Relaxed surfaces of MnF6K5ZrNbO5 (P-421m)

Miller indices refer to the conventional cell with roughly a = 5.7 Å, c = 17.8 Å. A slab's termination, or an adsorbate's site, needn't be the most stable one. Unless it was free, the lattice is the bulk crystal's, which may come from another functional.

A (001) slab (12 F, 10 K, 2 Mn, 2 Nb, 10 O and 2 Zr atoms), relaxed in r2SCAN+rVV10+U with the first 14 atoms held:
38
Lattice="5.7011 0 0 0 5.7011 0 0 0 30.8333" pbc="T T F"
F 2.851 0 11.985
Zr 2.851 0 14.082
O 1.392 1.458 14.086
O 4.309 1.458 14.086
O 1.392 4.243 14.086
O 4.309 4.243 14.086
Nb 0 2.851 14.36
K 0 0 16.146
K 2.851 2.851 16.146
F 2.851 0 16.208
O 0 2.851 16.176
F 0 0 18.752
K 0 2.851 18.826
F 2.851 2.851 18.752
O 2.851 0 7.81
F 0 2.851 7.79
K 0 0 7.859
K 2.851 2.851 7.859
Nb 2.851 0 9.619
O 1.458 1.393 9.894
O 4.243 1.393 9.894
Zr 0 2.851 9.901
O 1.458 4.308 9.894
O 4.243 4.308 9.894
K 0 0 11.996
F 0 2.851 12.003
K 2.851 2.851 11.996
K 2.851 0 18.839
Mn 0 0 20.905
F 3.975 1.125 20.904
F 1.128 1.722 20.904
Mn 2.851 2.851 20.905
F 4.573 3.979 20.904
F 1.726 4.576 20.904
F 0 0 23.035
K 2.851 0 22.965
K 0 2.851 22.962
F 2.851 2.851 23.035

A (001) slab (12 F, 10 K, 2 Mn, 2 Nb, 10 O and 2 Zr atoms), relaxed in r2SCAN+rVV10+U:
38
Lattice="5.7011 0 0 0 5.7011 0 0 0 33.3956" pbc="T T F"
F 2.851 0 7.751
K 2.851 2.851 7.97
Zr 2.851 0 9.774
O 1.392 1.496 9.869
O 4.309 1.496 9.869
O 1.392 4.205 9.869
O 4.309 4.205 9.869
Nb 0 2.851 10.248
K 0 0 11.918
F 2.851 0 11.939
K 2.851 2.851 11.96
O 0 2.851 12.054
F 0 0 14.541
K 2.851 0 14.604
F 2.851 2.851 14.557
K 0 2.851 14.679
Mn 0 0 16.691
F 4.004 1.153 16.661
F 1.153 1.697 16.735
Mn 2.851 2.851 16.704
F 4.548 4.004 16.735
F 1.697 4.548 16.661
K 2.851 0 18.717
F 0 0 18.839
K 0 2.851 18.791
F 2.851 2.851 18.854
O 2.851 0 21.341
K 0 0 21.435
F 0 2.851 21.456
K 2.851 2.851 21.478
Nb 2.851 0 23.147
O 1.458 1.355 23.527
O 4.243 1.355 23.526
O 1.458 4.346 23.526
O 4.243 4.346 23.527
Zr 0 2.851 23.622
K 0 0 25.426
F 0 2.851 25.644

A (100) slab (24 F, 20 K, 4 Mn, 4 Nb, 20 O and 4 Zr atoms), relaxed in r2SCAN+rVV10+U with the first 32 atoms held:
76
Lattice="5.7011 0 0 0 17.8168 0 0 0 27.0285" pbc="T T F"
Mn 0 0 12.089
K 2.851 2.057 12.089
F 0 2.151 12.089
F 2.851 4.694 12.089
K 0 4.757 12.089
Zr 2.851 6.821 12.089
K 0 8.908 12.089
F 2.851 8.918 12.089
Nb 2.851 11.274 12.089
K 0 13.06 12.089
O 2.851 13.09 12.089
F 0 15.666 12.089
K 2.851 15.741 12.089
F 1.714 0.001 13.225
O 1.392 6.817 13.547
O 4.309 6.817 13.547
O 1.458 11 13.481
O 4.243 11 13.481
F 4.565 -0.001 13.803
Mn 2.851 0 14.939
K 0 2.076 14.939
F 2.851 2.151 14.939
O 0 4.727 14.939
K 2.851 4.757 14.939
Nb 0 6.542 14.939
F 0 8.899 14.939
K 2.851 8.908 14.939
Zr 0 10.996 14.939
F 0 13.123 14.939
K 2.851 13.06 14.939
F 2.851 15.666 14.939
K 0 15.76 14.939
O 5.033 6.932 7.841
O 4.406 11.077 7.983
F 4.59 17.783 8.108
K 3.089 8.827 8.79
K 2.93 4.6 9.033
K 2.945 13.085 9.057
Mn 2.94 17.789 9.2
K 5.66 2.032 9.256
F 2.781 2.061 9.328
F 2.79 15.705 9.32
K 5.665 15.744 9.276
O 0.072 4.672 9.399
Nb 0.016 6.505 9.42
F 0.255 8.935 9.392
Zr 5.621 11.006 9.373
F 0.22 13.115 9.402
O 1.75 6.813 10.326
F 1.179 17.795 10.319
O 1.785 11.001 10.517
O 4.438 6.839 10.757
O 4.446 10.987 10.895
F 4.006 17.814 10.953
F 1.156 0.003 16.076
O 1.596 6.83 16.133
O 1.588 10.978 16.272
O 4.636 6.816 16.511
F 4.03 0.022 16.709
O 4.6 11.003 16.703
F 3.07 4.702 17.626
F 3.105 8.882 17.636
Nb 2.867 11.312 17.609
O 2.923 13.145 17.63
F 5.641 2.111 17.708
Zr 2.771 6.811 17.655
F 5.632 15.756 17.7
Mn 0.09 0.028 17.828
K 2.815 2.073 17.752
K 2.81 15.785 17.772
K 0.094 4.732 17.971
K 0.08 13.216 17.996
K 0.239 8.99 18.239
F 1.739 0.034 18.92
O 1.556 6.739 19.046
O 2.182 10.884 19.187

A (210) slab (60 F, 50 K, 10 Mn, 10 Nb, 50 O and 10 Zr atoms), relaxed in r2SCAN+rVV10+U with the first 71 atoms held:
190
Lattice="12.748 0 0 0 17.8168 0 0 0 28.3969" pbc="T T F"
Mn 10.198 0 12.286
K 3.824 2.057 12.286
F 10.198 2.151 12.286
F 3.824 4.694 12.286
K 10.198 4.757 12.286
Zr 3.824 6.821 12.286
F 3.824 8.918 12.286
K 10.198 8.908 12.286
Nb 3.824 11.274 12.286
O 3.824 13.09 12.286
K 10.198 13.06 12.286
K 3.824 15.741 12.286
F 10.198 15.666 12.286
O 5.781 6.817 12.939
O 12.125 6.817 12.879
O 5.692 11 12.909
O 12.096 11 12.968
F 6.124 -0.001 13.053
F 11.981 0.001 13.311
Mn 1.275 0 13.561
K 7.649 2.076 13.561
F 1.275 2.151 13.561
O 7.649 4.727 13.561
K 1.275 4.757 13.561
Nb 7.649 6.542 13.561
K 1.275 8.908 13.561
F 7.649 8.899 13.561
Zr 7.649 10.996 13.561
K 1.275 13.06 13.561
F 7.649 13.123 13.561
F 1.275 15.666 13.561
K 7.649 15.76 13.561
F 3.316 0.001 13.811
F 9.174 -0.001 14.069
O 3.172 6.817 14.243
O 9.517 6.817 14.184
O 3.202 11 14.154
O 9.605 11 14.213
Mn 5.099 0 14.836
K 11.473 2.057 14.836
F 5.099 2.151 14.836
F 11.473 4.694 14.836
K 5.099 4.757 14.836
Zr 11.473 6.821 14.836
K 5.099 8.908 14.836
F 11.473 8.918 14.836
Nb 11.473 11.274 14.836
K 5.099 13.06 14.836
O 11.473 13.09 14.836
F 5.099 15.666 14.836
K 11.473 15.741 14.836
O 7.026 6.817 15.429
O 0.682 6.817 15.488
O 0.593 11 15.458
O 6.997 11 15.518
F 1.025 -0.001 15.602
F 6.882 0.001 15.861
Mn 8.924 0 16.111
K 2.55 2.076 16.111
F 8.924 2.151 16.111
O 2.55 4.727 16.111
K 8.924 4.757 16.111
Nb 2.55 6.542 16.111
F 2.55 8.899 16.111
K 8.924 8.908 16.111
Zr 2.55 10.996 16.111
F 2.55 13.123 16.111
K 8.924 13.06 16.111
F 8.924 15.666 16.111
K 2.55 15.76 16.111
F 10.965 0.001 16.361
F 3.843 11.361 7.38
O 4.465 5.816 7.624
F 9.587 0.004 7.868
O 9.905 6.782 7.899
F 3.685 17.701 7.889
K 11.496 4.696 8.267
O 5.053 8.906 8.265
Mn 11.475 0.009 8.377
K 11.695 8.661 8.353
K 5.06 1.831 8.478
K 11.579 13.191 8.479
F 11.444 2.129 8.58
Nb 5.282 7.032 8.614
Zr 5.334 10.909 8.598
F 11.429 15.682 8.647
K 5.065 15.759 8.613
O 7.351 10.866 8.708
F 5.378 13.028 8.742
F 0.675 17.799 8.845
O 7.027 6.586 8.997
F 6.755 17.736 8.954
O 0.668 11.179 9.098
O 0.673 6.825 9.201
K 2.532 4.813 9.417
K 2.63 12.986 9.362
K 8.929 15.961 9.507
K 9.016 1.894 9.56
Zr 9.104 6.757 9.556
K 2.406 8.92 9.592
Mn 2.571 17.784 9.57
O 8.992 12.992 9.697
F 2.778 2.173 9.813
F 8.892 8.905 9.785
Nb 8.896 11.205 9.835
F 9.059 4.656 9.865
F 2.665 15.585 9.884
O 10.753 10.869 10
O 4.461 6.823 10.292
F 11.08 0.015 10.447
O 4.584 10.916 10.39
O 10.918 6.846 10.496
F 4.351 17.785 10.715
K 0.091 2.03 10.801
Mn 6.379 0.015 10.948
Nb 0.046 6.507 10.91
Zr 0.055 11.023 10.867
K 0.072 15.848 10.859
F 6.326 2.177 10.979
O 0.078 4.687 10.981
K 6.564 4.732 11.007
F 0.034 8.941 10.983
K 6.497 8.803 11.145
F 12.601 13.132 11.055
K 6.406 13.202 11.076
F 6.384 15.676 11.125
F 8.383 0.024 11.354
F 1.649 0.015 11.536
O 2.028 10.999 11.613
O 8.254 11.041 11.576
O 1.924 6.849 11.689
O 8.233 6.847 11.765
F 4.127 0.004 16.74
O 10.91 10.981 16.7
O 4.347 6.806 16.843
O 4.448 11.001 16.78
O 10.923 6.743 16.887
K 12.648 9.01 17.204
K 6.267 2.035 17.315
K 0.009 4.668 17.252
K 12.578 13.016 17.286
K 6.304 15.733 17.333
F 0.05 2.097 17.418
F 6.542 4.637 17.368
F 6.363 8.876 17.427
Nb 6.361 11.311 17.441
O 6.341 13.151 17.447
Zr 6.329 6.796 17.465
Mn 12.743 17.777 17.483
F 0.053 15.64 17.564
O 8.231 10.986 17.907
O 1.788 6.944 18.058
O 1.909 11.009 18.134
F 8.562 0.031 18.176
O 8.404 6.931 18.388
K 10.175 2.109 18.494
F 10.065 13.189 18.546
K 10.165 15.782 18.534
Nb 10.251 6.606 18.591
F 10.248 8.9 18.644
F 3.623 15.691 18.729
Mn 3.729 17.781 18.726
F 3.534 2.027 18.784
O 10.148 4.802 18.769
K 3.993 8.919 18.75
Zr 10.051 11.046 18.799
K 3.911 12.873 18.874
F 1.683 17.685 18.869
K 3.727 4.994 19.031
F 11.663 0.109 19.248
O 5.767 10.991 19.189
F 5.717 17.812 19.204
O 5.78 6.593 19.287
O 12.117 11.299 19.42
F 0.979 4.83 19.671
K 1.057 2.244 19.783
Zr 1.028 6.996 19.832
O 11.772 6.977 19.762
Nb 1.102 10.883 19.804
K 1.316 15.203 19.817
K 7.557 4.708 19.87
Mn 7.597 0.044 19.954
F 7.812 1.991 20.016
K 7.477 9.129 19.974
K 7.64 12.988 20.079
O 1.33 9.008 20.209
F 7.94 15.963 20.155
O 9.265 11.041 20.487
O 1.87 12.262 20.67
F 2.488 6.474 21.077

A (111) slab (36 F, 30 K, 6 Mn, 6 Nb, 30 O and 6 Zr atoms), relaxed in r2SCAN+rVV10+U with the first 42 atoms held:
114
Lattice="8.0625 0 0 4.0313 18.2672 0 0 0 27.4471" pbc="T T F"
O 6.047 8.96 11.712
O 2.016 8.939 11.803
K 6.047 18.05 11.75
K 10.078 18.068 11.754
K 4.031 10.959 12.212
K 8.063 10.959 12.212
F 2.016 2.354 12.332
O 6.047 2.386 12.339
Nb 6.047 4.157 12.74
Zr 2.016 4.428 12.801
O 4.078 4.425 12.8
O 8.016 4.425 12.8
F 4.031 13.501 12.787
F 8.063 13.501 12.787
F 10.078 15.688 12.864
F 2.016 6.474 13.264
F 6.047 6.456 13.26
Mn 4.031 15.598 13.262
Mn 8.063 15.598 13.262
O 3.984 8.505 13.724
Zr 6.047 8.501 13.723
O 8.109 8.505 13.724
F 6.047 15.508 13.66
F 4.031 17.696 13.737
F 8.063 17.696 13.737
Nb 2.016 8.772 13.784
O 10.078 10.543 14.185
F 6.047 10.575 14.192
K 4.031 1.97 14.312
K 8.063 1.97 14.312
O 6.047 3.99 14.721
O 2.016 3.97 14.812
K 6.047 13.147 14.774
K 10.078 13.128 14.77
K 4.031 6.02 15.228
K 8.063 6.02 15.228
F 3.623 15.154 15.228
F 8.471 15.154 15.228
O 2.016 8.07 15.644
O 6.047 8.049 15.735
K 6.047 17.178 15.686
K 10.078 17.16 15.682
K 2.016 0.832 7.907
O 10.078 10.367 7.98
K 3.945 11.941 8.377
K 8.149 11.941 8.377
O 2.016 3.339 8.487
F 6.048 3.345 8.494
F 6.047 16.567 8.485
O 3.962 5.397 8.601
O 8.133 5.398 8.6
Nb 2.015 5.084 8.9
Zr 6.046 5.322 8.933
F 4.024 14.386 9.079
F 8.07 14.386 9.079
F 2.016 7.317 9.183
F 6.048 7.398 9.2
Mn 4.091 16.408 9.272
Mn 8.003 16.407 9.272
F 10.078 16.529 9.384
O 4.186 9.337 9.537
O 7.908 9.337 9.538
Zr 10.078 9.405 9.571
F 0.233 0.178 9.682
F 3.798 0.178 9.683
Nb 6.047 9.519 9.95
O 6.047 11.344 10.037
K 4.086 2.727 10.298
K 8.007 2.727 10.298
F 10.079 11.427 10.441
O 2.016 4.939 10.727
O 6.047 4.971 10.79
K 6.047 13.967 10.93
K 10.078 14.057 10.872
K 3.945 6.986 11.326
K 8.149 6.986 11.326
F 4.423 16.081 11.256
F 7.67 16.081 11.256
F 6.047 1.427 16.185
O 2.016 1.452 16.242
K 3.868 10.057 16.256
K 8.226 10.057 16.256
F 3.964 12.623 16.634
F 8.13 12.623 16.635
O 3.984 3.532 16.7
O 8.11 3.532 16.7
Nb 2.016 3.217 16.757
Zr 6.047 3.484 16.876
F 6.047 14.656 16.897
F 2.015 5.582 17.131
F 6.047 5.565 17.333
Mn 4.008 14.721 17.277
Mn 8.086 14.721 17.277
F 10.078 14.757 17.517
Nb 6.047 7.949 17.604
F 4.277 16.803 17.692
F 7.817 16.803 17.692
O 4.218 7.489 17.933
O 7.875 7.489 17.933
Zr 2.016 7.542 17.995
O 6.047 9.703 17.96
F 10.078 9.659 18.151
K 4.044 1.141 18.274
K 8.05 1.141 18.274
K 6.047 12.25 18.435
O 2.016 3.019 18.609
O 6.047 2.899 18.693
K 10.078 12.452 18.736
K 3.894 4.897 19.179
K 8.2 4.897 19.179
F 4.291 13.966 19.196
F 7.802 13.966 19.196
K 6.047 15.829 19.445
O 2.016 6.742 19.64
